Relaxed structures from a DFT study of a free-standing (0001) film of 8 cation layers cut from α (corundum, R-3c) Al2O3; indexed on a 4.8 × 4.8 × 13.0 Å cell, with 1 H2O taken up on each face per 20 Å² cell

They can include metastable forms, forms that only their symmetry keeps from distorting, and reference structures, such as a clean host or a free molecule. Many lattices were held, and may come from another functional. Learned potentials proposed many of the starting structures, and made any amorphous part.

A film (16 Al, 4 H and 26 O atoms), relaxed in r2SCAN+rVV10:
46
Lattice="4.7496 0 0 2.3748 4.1133 0 0 0 35" pbc="T T F"
H 0.614 0.281 6.976
O 2.387 3.956 7.577
H 3.484 1.713 9.041
Al 2.51 4.046 9.273
O 3.968 1.433 9.836
O 1.717 0.077 9.98
O 1.681 2.694 10.005
Al 4.837 2.821 10.838
Al 2.353 1.397 11.164
O 5.481 1.496 12.081
O 3.32 2.736 12.096
O 5.503 4.065 12.106
Al 0.021 0.008 12.936
Al 4.755 2.75 13.43
O 1.467 0.011 14.256
O 4.042 1.271 14.27
O 1.659 2.863 14.253
Al 2.389 1.382 15.096
Al 0.011 0.013 15.58
O 3.113 0.121 16.418
O 0.934 1.382 16.419
O 3.114 2.643 16.419
Al 4.762 2.753 17.26
Al 2.386 1.382 17.738
O 4.034 1.492 18.58
O 6.214 2.753 18.579
O 4.035 4.014 18.58
Al 0.012 0.009 19.418
Al 4.759 2.753 19.902
O 3.307 0.011 20.742
O 0.74 1.273 20.745
O 3.106 2.865 20.728
Al 2.393 1.386 21.568
Al 4.753 0.015 22.062
O 1.645 0.072 22.892
O 3.828 1.401 22.902
O 1.668 2.641 22.917
Al 4.796 2.741 23.834
Al 2.312 1.317 24.16
O 5.468 1.444 24.993
O 5.432 4.06 25.018
O 3.18 2.705 25.163
Al 4.639 0.092 25.726
H 3.665 2.425 25.958
O 4.76 0.186 27.422
H 6.536 3.86 28.024
